Relaxed structures from a DFT study of the reaction Si-N + H2O → Si-OH + H-N of one molecule with one Si-N bond in hydrogenated amorphous silicon nitride (SiN:H) with 20% H (modelled as Si44N62H26)

They can include metastable forms, forms that only their symmetry keeps from distorting, and reference structures, such as a clean host or a free molecule. Many lattices were held, and may come from another functional. Learned potentials proposed many of the starting structures, and made any amorphous part.

A cell of the film with the gas or its products, at a minimum along the reaction's path (28 H, 62 N, 1 O and 44 Si atoms), relaxed in r2SCAN+rVV10:
135
Lattice="10.9457 0.0126 0.1342 0.0137 10.8447 -0.291 0.1327 -0.2902 11.6509" pbc="T T T"
Si 2.015 7.373 -0.077
Si 4.758 0.713 0.045
N 9.87 9.182 -0.041
N 4.457 4.032 0.239
N 3.478 6.398 0.225
N 9.414 6.417 0.281
N 6.481 6.522 0.35
N 0.876 3.167 0.451
Si 6.096 3.316 0.511
H 1.869 2.965 0.64
H 7.976 10.826 0.631
Si 7.92 5.625 0.752
Si 0.033 1.726 0.966
Si 10.129 7.849 1.045
N 1.137 0.384 1.194
N 0.921 7.517 1.238
N 4.999 8.664 1.173
Si 3.78 5.227 1.46
N 4.694 0.559 1.753
Si 5.857 7.305 1.762
H 3.2 2.576 1.898
H 1.797 4.193 2.176
Si 4.412 9.9 2.248
N 5.823 3.179 2.296
H 9.372 7.977 2.28
H 7.453 8.798 2.328
H 9.027 2.069 2.374
Si 4.411 2.096 2.546
N 2.546 4.782 2.546
N 7.746 5.25 2.45
N 5.058 5.895 2.49
N 2.757 9.571 2.498
Si 1.454 10.672 2.472
N 10.032 2.027 2.564
Si 1.606 8.232 2.677
H 8.578 4.846 2.882
N 6.956 8.075 2.861
N 0.371 9.408 2.963
Si 6.209 4.714 3.101
N 1.222 1.162 3.783
N 2.158 7.129 3.838
N 5.183 10.039 3.813
Si 10.445 1.413 4.139
H 9.179 7.574 4.082
N 3.954 1.733 4.171
Si 2.271 5.322 4.183
Si 6.239 8.765 4.267
N 9.286 0.08 4.401
Si 10.341 9.55 4.437
O 0.395 5.511 4.538
H 4.729 7.022 4.538
H 2.587 7.66 4.6
H 10.915 6.409 4.844
Si 5.134 0.739 4.93
N 6.694 1.477 4.948
Si 2.327 2 4.851
N 6.239 4.618 4.856
N 9.653 8.028 4.874
N 2.018 3.679 4.998
N 5.533 7.401 5.051
H 10.983 4.806 5.228
H 3.341 5.642 5.185
N 7.337 9.458 5.369
Si 7.906 0.264 5.464
H 8.769 4.288 5.555
Si 6.739 3.117 5.652
N 0.242 9.936 5.734
N 10.631 1.912 5.807
N 8.404 3.376 5.8
Si 6.318 6.121 5.879
H 3.086 9.504 5.946
H 1.884 3.847 6
Si 8.426 8.271 6.094
N 2.097 1.149 6.428
H 0.351 9.181 6.404
N 7.895 6.674 6.48
Si 0.458 0.666 6.645
N 4.704 0.718 6.567
Si 9.328 2.34 6.785
H 5.384 8.821 6.831
Si 3.227 -0.04 6.924
N 8.396 0.847 7.02
H 9.9 5.161 6.989
H 2.924 6.419 7.183
N 6.041 3.128 7.278
N 5.572 5.876 7.396
N 8.941 8.983 7.549
Si 8.842 5.854 7.777
N 5.22 8.667 7.822
Si 5.213 1.753 7.881
H 9.85 3.007 7.967
H 1.008 5.26 7.973
Si 8.999 10.63 7.998
N 3.09 6.627 8.174
N 10.58 0.461 8.342
Si 6.213 4.575 8.286
Si 4.755 7.108 8.345
H 8.56 8.48 8.353
H 7.722 2.386 8.452
N 3.331 -0.207 8.631
N 7.883 4.804 8.745
H 10.272 7.495 8.748
N 6.049 0.544 8.767
Si 5.002 10.071 8.763
Si 1.945 5.689 9.039
N 9.686 6.709 9.019
N 4.059 2.372 9.061
H 1.486 9.534 9.161
N 7.997 2.283 9.422
Si 2.919 1.202 9.557
N 1.335 1.893 9.568
N 5.309 4.664 9.718
N 8.336 10.509 9.669
Si 0.201 0.652 9.79
N 1.045 10.055 9.916
Si 7.138 0.945 10.012
Si 8.561 3.736 10.026
N 2.375 4.29 9.988
N 5.054 7.279 10.025
Si 3.997 3.692 10.159
N 10.321 4.148 10.174
N 1.067 6.536 10.294
Si 0.952 3.347 10.418
Si 10.376 5.907 10.413
N 5.269 9.869 10.469
Si 5.244 5.886 10.952
H 10.817 8.956 10.971
N 3.271 0.705 11.167
Si 4.593 8.481 11.16
N 2.868 8.655 11.246
Si 2.148 10.233 11.234
Si 9.129 10.334 11.227
N 10.171 0.916 11.376
N 6.21 1.493 11.383
N 7.741 3.836 11.585

A cell of the film with the gas or its products, at a minimum along the reaction's path (28 H, 62 N, 1 O and 44 Si atoms), relaxed in r2SCAN+rVV10:
135
Lattice="10.9457 0.0126 0.1342 0.0137 10.8447 -0.291 0.1327 -0.2902 11.6509" pbc="T T T"
N 7.615 4.124 -0.015
Si 2.05 7.371 -0.029
Si 4.748 0.715 0.117
N 9.901 9.174 0.06
N 3.547 6.413 0.196
N 4.479 3.979 0.258
N 9.435 6.404 0.325
N 6.52 6.552 0.358
N 0.939 3.147 0.516
Si 6.112 3.303 0.561
H 1.938 2.944 0.669
Si 7.937 5.625 0.792
H 8.008 -0.01 1.026
Si 0.113 1.703 1.064
Si 10.15 7.811 1.115
N 5.036 8.674 1.21
N 1.191 0.326 1.32
N 0.955 7.456 1.301
Si 3.874 5.228 1.396
N 4.615 0.544 1.831
Si 5.909 7.317 1.793
H 3.176 2.594 1.975
H 1.794 4.335 1.998
N 5.814 3.188 2.345
Si 4.404 9.856 2.321
N 2.599 4.814 2.417
H 9.414 7.904 2.368
H 7.489 8.825 2.388
H 9.139 2.233 2.461
N 7.735 5.276 2.474
N 5.079 5.907 2.49
Si 4.392 2.111 2.604
Si 1.488 10.546 2.592
N 10.132 2.083 2.663
N 2.772 9.382 2.651
Si 1.543 8.067 2.822
N 6.976 8.109 2.914
Si 6.227 4.729 3.136
H 8.564 5.277 3.075
N 0.381 9.305 3.093
H 10.476 4.329 3.365
N 1.25 1.048 3.901
N 5.189 10.074 3.869
O 10.149 5.029 3.961
H 10.841 5.722 4.007
N 1.663 6.781 4.045
Si 2.489 5.178 4.077
Si 10.485 1.391 4.222
N 3.956 1.816 4.259
H 9.347 7.454 4.292
Si 6.258 8.801 4.322
N 9.314 0.089 4.472
H 4.732 7.069 4.609
Si 10.35 9.551 4.558
H 3.764 5.431 4.755
Si 2.311 2.023 4.911
N 1.864 3.735 4.879
N 6.271 4.643 4.888
Si 5.147 0.78 4.987
N 6.713 1.508 4.997
H 1.548 7.214 4.97
N 9.649 8.085 5.033
N 5.557 7.427 5.098
H 8.93 4.132 5.34
H 1.01 3.847 5.429
N 7.327 9.502 5.446
Si 7.92 0.294 5.53
Si 6.781 3.153 5.7
N 0.283 9.969 5.835
N 10.667 1.955 5.869
N 8.43 3.437 5.895
Si 6.352 6.142 5.919
H 3.085 9.563 5.971
Si 8.405 8.305 6.192
N 2.115 1.218 6.511
N 4.724 0.745 6.625
N 7.894 6.704 6.557
H 0.218 9.26 6.562
Si 0.479 0.706 6.735
Si 9.35 2.382 6.844
H 5.382 8.874 6.85
Si 3.239 0.001 6.976
H 9.941 5.192 7.01
N 8.429 0.879 7.081
H 2.927 6.426 7.239
N 6.076 3.144 7.324
N 5.576 5.883 7.423
N 8.915 9.026 7.642
Si 8.881 5.853 7.802
N 5.22 8.698 7.837
Si 5.251 1.77 7.936
H 9.879 3.007 8.046
H 1.022 5.269 8.031
N 3.104 6.642 8.223
Si 6.244 4.596 8.324
Si 8.991 -0.178 8.373
N 10.591 0.484 8.428
Si 4.773 7.135 8.357
H 7.746 2.364 8.517
H 8.599 8.502 8.46
N 3.345 -0.187 8.683
N 6.08 0.552 8.823
N 7.912 4.817 8.796
H 10.325 7.476 8.782
Si 5.015 10.088 8.806
N 4.095 2.38 9.119
Si 1.963 5.693 9.09
N 9.71 6.715 9.065
H 1.512 9.537 9.233
N 7.999 2.285 9.496
Si 2.943 1.217 9.614
N 1.358 1.896 9.628
N 5.331 4.698 9.751
N 8.367 10.531 9.771
Si 0.228 0.653 9.871
N 2.398 4.295 10.041
N 5.104 7.338 10.026
N 1.06 10.048 9.99
Si 7.149 0.941 10.095
Si 8.576 3.743 10.076
Si 4.029 3.711 10.196
N 10.345 4.144 10.238
N 1.09 6.543 10.35
Si 0.977 3.347 10.476
Si 10.397 5.91 10.454
N 5.27 9.893 10.517
Si 5.31 5.954 10.934
H 10.835 8.936 11.055
N 3.267 0.714 11.228
Si 4.617 8.495 11.202
N 2.893 8.657 11.318
Si 2.167 10.227 11.305
Si 9.165 10.336 11.325
N 10.232 0.902 11.484
N 6.228 1.466 11.474

A cell of the film after the reaction (28 H, 62 N, 1 O and 44 Si atoms), relaxed in r2SCAN+rVV10:
135
Lattice="10.9457 0.0126 0.1342 0.0137 10.8447 -0.291 0.1327 -0.2902 11.6509" pbc="T T T"
Si 1.995 7.392 -0.09
N 9.849 9.203 -0.059
Si 4.757 0.732 0.062
N 4.427 4.033 0.243
N 3.458 6.41 0.213
N 9.391 6.434 0.271
N 0.838 3.216 0.432
N 6.449 6.539 0.356
Si 6.076 3.333 0.518
H 1.825 3.028 0.657
Si 7.896 5.646 0.752
H 7.951 0.002 0.929
Si 10.096 7.873 1.024
Si 10.94 1.79 1.081
N 1.113 0.457 1.164
N 0.893 7.561 1.22
N 4.952 8.674 1.195
Si 3.75 5.24 1.452
N 4.693 0.592 1.77
Si 5.822 7.315 1.771
H 3.168 2.623 1.972
H 1.667 4.373 2.111
N 5.802 3.195 2.309
H 9.337 8.007 2.255
H 7.413 8.815 2.327
Si 4.383 9.931 2.252
H 9.002 2.066 2.382
Si 1.406 10.76 2.437
N 2.467 4.869 2.512
N 7.722 5.274 2.451
N 5.025 5.9 2.498
N 2.712 9.674 2.456
N 10.009 2.043 2.562
Si 4.391 2.114 2.575
Si 1.556 8.357 2.612
H 8.564 4.917 2.904
N 6.925 8.089 2.862
N 0.305 9.5 2.897
Si 6.191 4.727 3.106
N 1.197 1.218 3.781
N 2.148 7.336 3.8
N 5.136 10.031 3.826
Si 2.091 5.609 4.034
H 9.095 7.537 4.04
Si 10.416 1.446 4.152
N 3.943 1.71 4.203
Si 6.208 8.767 4.272
N 9.236 0.128 4.396
O 0.493 5.346 4.412
Si 10.256 9.561 4.368
H 4.736 6.995 4.509
H 2.648 7.853 4.523
H 10.957 6.196 4.674
N 9.563 8.052 4.792
Si 2.338 1.818 4.927
N 6.231 4.618 4.862
Si 5.124 0.721 4.956
N 6.666 1.481 4.965
N 5.513 7.391 5.048
H 3.156 5.623 5.07
N 2.169 3.494 5.29
N 7.291 9.476 5.38
Si 7.878 0.279 5.48
H 8.87 4.193 5.455
Si 6.747 3.122 5.658
N 0.124 9.881 5.694
N 10.661 1.885 5.841
N 8.418 3.354 5.803
H 1.33 3.69 5.836
H 2.978 3.793 5.837
Si 6.313 6.124 5.883
Si 8.406 8.276 6.071
H 3.178 9.338 6.052
H 0.378 9.077 6.259
N 2.08 0.913 6.432
N 7.877 6.682 6.475
N 4.684 0.684 6.591
Si 0.418 0.567 6.651
Si 3.275 10.67 6.688
Si 9.342 2.33 6.801
H 5.555 8.857 6.888
N 8.389 0.848 7.034
H 9.892 5.164 6.979
H 2.872 6.524 7.179
N 6.026 3.126 7.276
N 5.551 5.877 7.394
N 8.895 8.973 7.543
Si 8.841 5.852 7.759
N 5.261 8.681 7.844
Si 5.201 1.746 7.886
H 9.854 2.995 7.987
H 0.994 5.301 7.956
Si 8.973 10.61 8.005
N 3.075 6.676 8.172
N 10.565 0.415 8.35
Si 6.199 4.58 8.288
Si 4.752 7.125 8.34
H 8.492 8.462 8.332
N 3.363 10.601 8.394
H 7.729 2.385 8.453
N 7.866 4.815 8.739
H 10.232 7.519 8.743
N 6.045 0.554 8.783
Si 5.026 10.07 8.805
Si 1.93 5.716 9.023
N 9.661 6.722 9.013
N 4.04 2.372 9.052
H 1.461 9.529 9.179
N 7.989 2.298 9.429
Si 2.912 1.195 9.562
N 1.324 1.894 9.56
N 5.291 4.671 9.72
N 8.312 10.514 9.672
Si 0.184 0.657 9.789
N 1.038 10.072 9.928
Si 7.134 0.966 10.022
Si 8.542 3.758 10.024
N 2.36 4.305 9.96
N 5.031 7.295 10.026
Si 3.977 3.698 10.152
N 10.303 4.165 10.16
N 1.05 6.55 10.288
Si 0.935 3.365 10.392
Si 10.356 5.924 10.4
N 5.281 9.877 10.509
Si 5.221 5.902 10.947
H 10.799 8.98 10.958
N 3.274 0.724 11.177
Si 4.573 8.491 11.174
N 2.85 8.676 11.247
Si 2.14 10.261 11.238
Si 9.108 10.354 11.225
N 10.14 0.944 11.361
N 6.206 1.511 11.391
N 7.719 3.857 11.585

A cell of the film with the gas or its products, at a minimum along the reaction's path (28 H, 62 N, 1 O and 44 Si atoms), relaxed in r2SCAN+rVV10:
135
Lattice="10.9457 0.0126 0.1342 0.0137 10.8447 -0.291 0.1327 -0.2902 11.6509" pbc="T T T"
N 7.668 4.143 0.017
Si 2.112 7.384 -0.009
N 9.969 9.15 -0.033
Si 4.814 0.738 0.085
N 3.609 6.423 0.215
N 4.524 3.976 0.281
N 9.492 6.422 0.368
N 6.554 6.546 0.411
N 0.892 3.055 0.518
H 1.877 2.769 0.647
Si 6.17 3.311 0.558
H 8.038 10.743 0.61
Si 7.993 5.637 0.827
Si 0.059 1.559 0.924
Si 10.228 7.859 1.1
N 1.246 0.305 1.205
N 5.072 8.692 1.237
N 1.029 7.539 1.33
Si 3.866 5.211 1.412
H 1.759 4.258 1.698
N 4.713 0.587 1.797
Si 5.89 7.299 1.824
H 3.253 2.64 1.974
H 9.089 1.073 2.245
N 2.451 4.795 2.248
N 5.899 3.192 2.34
H 9.472 8.019 2.338
Si 4.473 9.929 2.312
N 9.958 1.579 2.397
H 7.546 8.716 2.413
N 7.835 5.225 2.526
N 5.069 5.872 2.533
Si 1.508 10.721 2.536
Si 4.469 2.134 2.582
N 2.825 9.584 2.639
Si 1.67 8.25 2.802
H 9.679 3.541 2.998
N 6.996 8.036 2.951
N 0.44 9.445 3.043
Si 6.259 4.708 3.157
H 8.281 5.878 3.169
H 0.344 5.34 3.619
N 1.255 1.319 3.761
Si 1.841 5.25 3.756
O 10.058 3.43 3.897
N 2.172 6.985 3.931
N 5.273 10.105 3.853
Si 10.441 1.6 4.127
H 10.712 4.161 4.072
N 4.015 1.822 4.22
H 9.453 7.547 4.184
Si 6.293 8.806 4.34
N 9.334 0.178 4.494
H 4.818 7.028 4.535
Si 10.397 9.654 4.507
Si 2.378 2.13 4.849
H 2.477 7.375 4.824
N 2.111 3.929 4.918
N 6.302 4.655 4.908
Si 5.208 0.816 4.972
N 6.766 1.553 5.01
N 9.72 8.153 4.955
N 5.565 7.431 5.114
H 8.905 4.096 5.431
N 7.377 9.505 5.444
Si 7.96 0.319 5.542
Si 6.807 3.174 5.754
H 1.674 4.116 5.828
N 0.383 10.014 5.759
N 10.679 1.979 5.876
Si 6.395 6.16 5.937
H 3.127 9.622 5.923
N 8.418 3.516 6.1
Si 8.49 8.305 6.138
N 2.163 1.285 6.429
N 7.969 6.704 6.521
H 0.37 9.276 6.457
N 4.771 0.785 6.603
Si 0.526 0.747 6.666
H 5.328 8.855 6.843
Si 3.275 0.062 6.924
Si 9.399 2.381 6.904
H 10.016 5.206 7.038
N 8.442 0.887 7.105
H 2.977 6.402 7.302
N 6.08 3.174 7.353
N 5.647 5.909 7.451
N 9.032 8.999 7.587
Si 8.932 5.854 7.813
N 5.23 8.702 7.843
Si 5.265 1.797 7.936
Si 9.064 10.642 8.031
H 9.961 2.974 8.107
H 1.081 5.25 8.075
N 3.166 6.612 8.285
N 10.652 0.462 8.357
Si 6.288 4.61 8.353
Si 4.83 7.138 8.392
H 8.667 8.489 8.393
H 7.791 2.399 8.523
N 3.379 -0.146 8.631
N 6.087 0.579 8.814
N 7.953 4.843 8.83
H 10.372 7.48 8.802
Si 5.039 10.107 8.788
N 4.112 2.416 9.107
Si 2.01 5.676 9.147
N 9.76 6.717 9.083
H 1.633 9.508 9.16
N 8.04 2.307 9.502
Si 2.981 1.239 9.589
N 1.389 1.892 9.607
N 8.36 10.49 9.674
Si 0.302 0.6 9.778
N 5.366 4.702 9.777
N 1.167 10.015 9.91
Si 7.192 0.947 10.054
Si 8.617 3.759 10.097
N 2.421 4.278 10.112
N 5.204 7.342 10.05
Si 4.064 3.711 10.224
N 10.379 4.155 10.267
N 1.135 6.54 10.39
Si 0.988 3.319 10.492
Si 10.438 5.92 10.481
N 5.323 9.902 10.501
Si 5.362 5.954 10.963
H 10.932 8.947 11.002
N 3.336 0.722 11.189
Si 4.694 8.504 11.207
Si 2.25 10.21 11.242
Si 9.185 10.265 11.196
N 10.246 0.809 11.316
N 2.972 8.647 11.294
N 6.293 1.485 11.446

A cell of the film after the reaction (28 H, 62 N, 1 O and 44 Si atoms), relaxed in r2SCAN+rVV10:
135
Lattice="10.9457 0.0126 0.1342 0.0137 10.8447 -0.291 0.1327 -0.2902 11.6509" pbc="T T T"
N 7.68 4.158 0.012
Si 2.109 7.401 0.005
N 9.972 9.167 -0.038
Si 4.814 0.757 0.101
N 3.606 6.443 0.228
N 4.529 4.009 0.291
N 9.492 6.434 0.364
N 6.556 6.564 0.436
N 0.87 3.083 0.502
Si 6.173 3.338 0.574
H 8.057 10.764 0.599
H 1.859 2.857 0.697
Si 0.109 1.57 0.849
Si 7.991 5.655 0.838
Si 10.218 7.869 1.102
N 1.229 0.32 1.221
N 5.063 8.713 1.249
N 1.019 7.565 1.336
Si 3.866 5.241 1.435
H 1.746 4.327 1.706
N 4.704 0.606 1.81
Si 5.901 7.335 1.845
H 3.242 2.655 1.973
H 9.174 2.253 2.2
H 9.388 0.633 2.28
N 9.89 1.527 2.312
N 2.452 4.822 2.268
H 9.45 8.054 2.325
Si 4.467 9.949 2.328
N 5.887 3.21 2.355
H 7.517 8.797 2.404
N 7.797 5.284 2.526
N 5.081 5.903 2.546
Si 4.458 2.156 2.591
Si 1.511 10.75 2.566
N 2.815 9.609 2.656
Si 1.651 8.273 2.812
H 8.618 4.877 2.98
N 6.99 8.108 2.951
N 0.421 9.486 3.031
Si 6.262 4.742 3.169
H 0.302 5.339 3.613
N 1.235 1.347 3.774
O 10.045 3.318 3.841
Si 1.778 5.271 3.762
N 2.149 7.014 3.936
N 5.261 10.137 3.871
Si 10.45 1.723 4.214
N 4.003 1.846 4.228
H 9.415 7.585 4.163
Si 6.296 8.845 4.348
H 10.579 3.944 4.354
N 9.35 0.262 4.497
Si 10.389 9.7 4.502
H 4.827 7.063 4.552
H 2.485 7.399 4.818
Si 2.371 2.162 4.863
N 2.1 3.953 4.934
N 6.306 4.671 4.92
N 9.698 8.2 4.925
Si 5.204 0.848 4.98
N 6.764 1.586 5.014
N 5.582 7.461 5.122
H 8.918 4.02 5.367
N 7.382 9.551 5.447
Si 7.961 0.363 5.547
Si 6.814 3.2 5.766
H 1.664 4.137 5.845
N 0.382 10.033 5.754
Si 6.412 6.183 5.937
H 3.147 9.628 5.942
N 10.708 2.013 5.957
N 8.43 3.537 6.112
Si 8.493 8.334 6.13
N 2.177 1.288 6.434
H 0.362 9.284 6.439
N 7.978 6.734 6.525
N 4.78 0.811 6.613
Si 0.542 0.754 6.688
Si 3.291 0.075 6.932
Si 9.401 2.408 6.943
H 5.356 8.871 6.859
H 10.027 5.228 7.039
N 8.444 0.911 7.116
H 2.987 6.436 7.312
N 6.09 3.196 7.366
N 5.658 5.934 7.455
N 9.038 9.017 7.583
Si 8.94 5.876 7.807
Si 5.272 1.82 7.946
N 5.246 8.721 7.858
H 1.091 5.279 8.079
H 9.936 2.997 8.157
Si 9.047 -0.189 8.321
N 3.177 6.639 8.297
N 10.654 0.46 8.36
Si 6.294 4.636 8.359
Si 4.844 7.157 8.405
H 8.677 8.496 8.385
H 7.783 2.405 8.531
N 3.388 -0.129 8.642
N 6.087 0.6 8.825
N 7.96 4.866 8.829
H 10.387 7.495 8.798
Si 5.046 10.125 8.8
N 4.122 2.436 9.124
N 9.767 6.739 9.082
Si 2.018 5.704 9.152
H 1.657 9.51 9.176
N 8.034 2.325 9.51
Si 2.993 1.255 9.599
N 1.398 1.905 9.6
N 8.351 10.506 9.669
Si 0.322 0.604 9.76
N 5.373 4.727 9.786
N 1.181 10.025 9.915
Si 7.186 0.969 10.065
Si 8.618 3.78 10.09
N 2.425 4.297 10.112
N 5.211 7.359 10.068
Si 4.071 3.736 10.234
N 10.385 4.174 10.255
N 1.139 6.56 10.397
Si 0.99 3.343 10.468
Si 10.441 5.938 10.48
N 5.323 9.922 10.514
Si 5.362 5.97 10.984
H 10.937 8.953 10.998
N 3.331 0.74 11.205
Si 4.695 8.522 11.22
Si 9.187 10.269 11.17
N 10.257 0.817 11.284
N 2.972 8.664 11.309
Si 2.255 10.222 11.253
N 6.294 1.505 11.464

A cell of the film with the gas or its products, at a minimum along the reaction's path (28 H, 62 N, 1 O and 44 Si atoms), relaxed in r2SCAN+rVV10:
135
Lattice="11.0568 -0.1076 -0.2274 -0.1073 10.9765 0.3192 -0.229 0.3193 11.3428" pbc="T T T"
Si 2.936 9.171 0.406
N 1.746 1.253 0.54
H 2.874 6.825 0.489
N 5.513 1.569 0.763
N 3.52 7.557 0.807
N 4.234 10.166 0.855
N 8.58 0.906 1.036
Si 4.7 3.052 0.964
N 8.862 4.014 1.049
N 6.071 4.15 1.005
Si 0.626 10.899 1.231
H 1.272 4.524 1.327
N 0.757 3.648 1.431
N 1.694 9.57 1.502
Si 6.924 0.994 1.575
Si 1.894 2.394 1.802
Si 10.318 3.938 1.941
H 10.06 8.856 1.921
N 3.382 3.228 2.041
Si 7.432 3.744 2.06
N 10.679 8.068 2.097
N 10.906 0.158 2.169
H 6.555 6.464 2.299
N 6.514 10.376 2.334
H 5.061 5.291 2.382
H 7.249 9.682 2.382
Si 9.489 1.072 2.525
Si 3.813 7.211 2.528
Si 4.86 10.044 2.485
N 7.037 2.166 2.835
N 10.635 5.388 2.77
Si 1.215 8.619 2.822
N 4.243 5.604 2.917
N 9.9 2.7 3.083
N 2.231 7.288 3.112
Si 10.104 6.951 3.197
N 4.853 8.44 3.204
N 4.449 0.271 3.261
N 1.937 1.504 3.288
Si 3.425 4.21 3.491
N 7.832 4.614 3.498
Si 7.215 6.196 3.589
N 8.521 7.326 3.659
Si 0.897 0.229 3.778
N 8.727 0.394 3.948
H 5.124 0.085 4.028
Si 3.46 1.421 4.053
H 2.2 7.053 4.1
Si 9.091 3.616 4.33
N 1.234 9.537 4.291
Si 7.353 1.447 4.425
N 1.931 4.536 4.372
N 4.215 3.016 4.515
Si 0.427 5.363 4.499
Si 5.626 8.267 4.809
N 6.12 6.618 4.923
N 0.202 7.049 4.885
H 1.875 3.762 5.043
N 10.286 4.456 5.244
Si 8.518 7.984 5.262
N 0.276 0.489 5.399
N 8.149 2.639 5.352
N 7.118 9.012 5.386
N 6.128 0.636 5.533
N 9.878 8.997 5.495
N 3.094 0.682 5.564
Si 0.479 8.616 5.621
Si 9.603 10.707 5.551
H 3.574 8.973 5.681
N 4.55 8.883 5.973
Si 4.697 3.732 6.055
H 3.781 4.877 6.121
N 8.43 6.507 6.226
N 6.274 4.376 6.445
Si 4.541 0.905 6.514
Si 6.746 6.07 6.485
Si 9.668 5.351 6.59
Si 7.003 10.289 6.55
Si 1.56 11.022 6.715
Si 7.561 3.293 6.816
N 8.598 10.87 6.923
N 1.395 9.202 7.087
N 4.435 2.475 7.235
N 8.756 4.269 7.548
H 0.855 5.463 7.513
N -0.01 5.968 7.688
Si 4.699 9.204 7.67
N 7.331 1.948 7.826
N 1.605 0.811 7.93
Si 8.767 0.946 7.936
H 10.024 1.739 7.882
H 4.024 5.471 7.851
N 6.269 6.81 8.029
N 6.352 9.732 8.017
N 3.966 10.714 8.035
H 9.334 3.733 8.192
H 0.707 1.108 8.302
N 3.657 7.976 8.38
H 9.347 8.136 8.423
Si 4.616 6.561 8.617
Si 2.009 8.523 8.685
Si 2.897 0.239 8.875
Si 4.091 2.883 8.899
H 2.977 3.85 8.944
N 9.189 7.233 8.874
Si 10.639 6.357 9.046
Si 7.536 7.066 9.336
Si 6.779 2.247 9.418
N 5.581 3.486 9.571
N 0.962 7.472 9.63
Si 6.896 10.147 9.678
N 3.602 1.46 9.82
N 8.502 11.134 9.781
N 6.212 0.632 10.008
N 2.387 9.738 10.025
H 4.22 9.232 10.111
N 8.176 2.861 10.205
N 10.223 5.081 10.159
N 7.437 5.575 10.231
O 5.19 9.126 10.221
N 4.729 6.074 10.252
N 7.447 8.58 10.274
H 0.851 7.916 10.544
Si 5.904 4.896 10.618
Si 8.904 1.382 10.748
Si 8.67 4.474 10.68
H -0.061 4.626 10.748
H 8.378 8.654 10.686
H 10.33 1.742 10.762
Si 4.762 0.792 10.93
H 1.56 1.94 10.937
H 4.33 6.658 10.989
H 5.381 8.578 10.997
H 3.736 3.698 11.079
H 10.544 10.633 11.291

A cell of the film with the gas or its products, at a minimum along the reaction's path (28 H, 62 N, 1 O and 44 Si atoms), relaxed in r2SCAN+rVV10:
135
Lattice="11.0568 -0.1076 -0.2274 -0.1073 10.9765 0.3192 -0.229 0.3193 11.3428" pbc="T T T"
Si 2.944 9.142 0.305
N 1.76 1.266 0.513
H 2.539 6.886 0.58
N 5.513 1.521 0.718
N 3.349 7.5 0.714
N 4.311 10.067 0.742
Si 4.705 3.014 0.938
O 5.98 7.403 0.943
N 8.589 0.93 0.989
N 8.846 4.039 1.036
N 6.066 4.115 0.984
H 1.26 4.525 1.24
Si 0.661 10.9 1.18
N 0.745 3.658 1.403
Si 6.931 0.98 1.537
H 6.476 8.036 1.482
N 1.731 9.58 1.456
Si 1.885 2.405 1.768
Si 10.315 3.956 1.917
H 10.086 8.87 1.877
N 3.387 3.209 2.009
N 10.924 0.177 2.111
Si 7.428 3.75 2.056
N 10.694 8.08 2.08
H 5.057 5.283 2.3
N 6.533 10.337 2.253
H 6.543 6.272 2.385
Si 3.829 7.206 2.416
Si 4.861 10.023 2.428
Si 9.506 1.08 2.477
N 7.03 2.155 2.802
N 10.632 5.399 2.754
N 4.244 5.602 2.838
Si 1.247 8.627 2.78
H 7.247 9.836 2.773
N 9.915 2.699 3.051
N 2.26 7.297 3.081
N 4.421 0.265 3.189
Si 10.107 6.965 3.178
N 4.82 8.449 3.204
N 1.919 1.537 3.271
Si 3.433 4.223 3.441
N 7.864 4.57 3.523
Si 7.222 6.138 3.639
N 8.509 7.308 3.644
Si 0.9 0.239 3.734
N 8.723 0.385 3.889
Si 3.458 1.435 3.998
H 2.28 7.102 4.079
Si 9.13 3.595 4.322
N 1.944 4.547 4.335
N 1.235 9.549 4.254
H 4.975 11.037 4.283
Si 7.357 1.451 4.39
N 4.224 3.026 4.472
Si 0.444 5.38 4.472
Si 5.583 8.25 4.801
N 6.093 6.607 4.932
N 0.208 7.06 4.863
H 1.883 3.764 4.994
N 10.309 4.466 5.235
Si 8.504 7.988 5.239
N 8.18 2.611 5.338
N 7.095 9.015 5.343
N 0.265 0.495 5.354
N 6.119 0.644 5.489
N 3.1 0.688 5.512
N 9.871 8.999 5.459
Si 9.6 10.705 5.502
Si 0.482 8.629 5.589
H 3.565 8.985 5.71
Si 4.694 3.738 6.014
N 4.537 8.861 6.004
H 3.789 4.885 6.088
N 8.401 6.522 6.219
N 6.274 4.371 6.414
Si 4.531 0.924 6.471
Si 6.716 6.071 6.48
Si 6.983 10.296 6.499
Si 9.654 5.372 6.56
Si 1.56 11.045 6.667
Si 7.564 3.302 6.778
N 8.585 10.875 6.872
N 1.4 9.226 7.058
N 4.433 2.488 7.2
N 8.746 4.286 7.519
H 0.812 5.614 7.546
N -0.086 6.069 7.685
Si 4.685 9.24 7.698
H 10.039 1.771 7.79
N 7.335 1.961 7.792
H 3.894 5.597 7.765
N 1.617 0.875 7.861
Si 8.785 0.984 7.855
N 6.208 6.811 8.002
N 6.354 9.756 7.992
N 3.969 10.756 8.011
H 9.321 3.766 8.177
H 0.713 1.128 8.25
N 3.684 8.076 8.51
H 9.252 8.294 8.534
Si 4.552 6.591 8.611
Si 1.982 8.595 8.7
Si 2.877 0.267 8.832
Si 4.086 2.897 8.865
H 2.977 3.865 8.909
N 9.09 7.368 8.937
Si 10.549 6.468 9.038
Si 7.428 7.106 9.302
N 8.65 0.188 9.394
Si 6.775 2.278 9.378
N 5.575 3.502 9.54
N 0.891 7.553 9.608
Si 6.99 10.253 9.569
N 3.595 1.472 9.796
N 6.21 0.623 9.936
N 2.265 9.828 9.987
N 10.161 5.166 10.136
N 8.17 2.895 10.168
N 7.383 5.629 10.23
N 4.646 6.044 10.22
N 7.057 8.633 10.194
H 0.793 7.994 10.526
Si 5.856 4.918 10.613
Si 8.931 1.429 10.71
H 10.356 1.776 10.707
Si 8.629 4.528 10.669
H -0.109 4.689 10.652
Si 4.771 0.755 10.866
H 1.938 1.779 10.942
H 4.18 6.619 10.937
H 3.743 3.66 11.052
H 7.589 8.565 11.067
H 10.556 10.649 11.253
H 5.71 8.135 11.402
